Relaxed surfaces of V17Si40 (P1)

Miller indices refer to the conventional cell with roughly a = 4.5 Å, b = 4.5 Å, c = 41.7 Å, alpha = 91.1°, beta = 90.1°, gamma = 119.8°. A slab's termination, or an adsorbate's site, needn't be the most stable one. Unless it was free, the lattice is the bulk crystal's, which may come from another functional.

A (001) slab (80 Si and 34 V atoms), relaxed in r2SCAN with the first 90 atoms held:
114
Lattice="4.5281 0 0 0.0148 7.8547 0 0 0 56.2503" pbc="T T F"
Si 4.512 0.381 13.284
Si 2.174 1.658 13.278
V 4.482 2.98 13.261
Si 2.256 4.308 13.284
Si 4.446 5.585 13.278
V 2.226 6.907 13.261
Si 2.19 0.379 15.382
Si 4.504 1.659 15.383
V 2.218 2.982 15.39
Si 4.461 4.306 15.382
Si 2.247 5.587 15.383
V 4.49 6.909 15.39
V 3.347 1.018 17.495
Si 1.085 2.293 17.493
Si 3.353 3.671 17.492
V 1.09 4.945 17.495
Si 3.356 6.22 17.493
Si 1.096 7.598 17.492
Si 4.505 0.378 19.602
Si 2.188 1.658 19.602
V 4.482 2.982 19.601
Si 2.249 4.305 19.602
Si 4.459 5.585 19.602
V 2.226 6.909 19.601
Si 2.186 0.379 21.709
Si 4.507 1.657 21.709
V 2.218 2.982 21.711
Si 4.458 4.306 21.709
Si 2.25 5.584 21.709
V 4.49 6.909 21.711
V 3.346 1.018 23.817
Si 1.085 2.295 23.818
Si 3.352 3.669 23.818
V 1.09 4.945 23.817
Si 3.356 6.222 23.818
Si 1.095 7.596 23.818
Si 4.505 0.379 25.926
Si 2.188 1.656 25.926
V 4.482 2.981 25.927
Si 2.248 4.307 25.926
Si 4.459 5.584 25.926
V 2.225 6.909 25.927
Si 2.186 0.379 28.034
Si 4.507 1.657 28.034
V 2.218 2.982 28.034
Si 4.458 4.306 28.034
Si 2.25 5.584 28.034
V 4.49 6.909 28.034
V 3.347 1.018 30.142
Si 1.085 2.295 30.142
Si 3.351 3.668 30.142
V 1.09 4.945 30.142
Si 3.356 6.222 30.142
Si 1.095 7.596 30.142
Si 4.505 0.379 32.251
Si 2.188 1.656 32.251
V 4.482 2.981 32.251
Si 2.249 4.307 32.251
Si 4.459 5.584 32.251
V 2.226 6.909 32.251
Si 2.187 0.379 34.359
Si 4.507 1.656 34.36
V 2.218 2.981 34.358
Si 4.458 4.306 34.359
Si 2.25 5.584 34.36
V 4.49 6.909 34.358
V 3.346 1.018 36.468
Si 1.087 2.294 36.466
Si 3.35 3.668 36.466
V 1.09 4.945 36.468
Si 3.358 6.222 36.466
Si 1.094 7.596 36.466
Si 4.504 0.379 38.577
Si 2.188 1.653 38.579
V 4.482 2.981 38.574
Si 2.248 4.307 38.577
Si 4.459 5.581 38.579
V 2.225 6.908 38.574
Si 2.183 0.374 40.686
Si 4.505 1.659 40.683
V 2.216 2.981 40.682
Si 4.454 4.301 40.686
Si 2.248 5.587 40.683
V 4.488 6.908 40.682
V 3.348 1.011 42.784
Si 1.085 2.284 42.793
Si 3.349 3.676 42.804
V 1.092 4.939 42.784
Si 3.357 6.212 42.793
Si 1.092 7.603 42.804
Si 2.303 0.578 8.917
Si 4.448 1.761 8.941
Si 4.513 4.204 8.944
Si 2.13 5.389 8.916
Si 4.489 6.912 9.255
Si 1.113 2.366 11.061
Si 3.321 3.598 11.065
V 3.379 1.022 11.193
V 1.056 4.941 11.194
Si 3.277 6.141 11.195
Si 1.171 7.677 11.199
V 4.468 2.979 44.838
Si 4.443 0.276 44.941
Si 2.207 1.708 44.927
V 2.238 6.9 44.89
Si 2.187 4.248 44.963
Si 4.509 5.581 44.976
Si 0.414 1.72 46.894
Si 2.444 0.385 46.997
Si 3.607 3.789 47.034
Si 1.872 5.642 47.025
Si 2.767 2.1 48.629
Si 0.083 5.314 48.602
Si 0.45 2.957 49.051
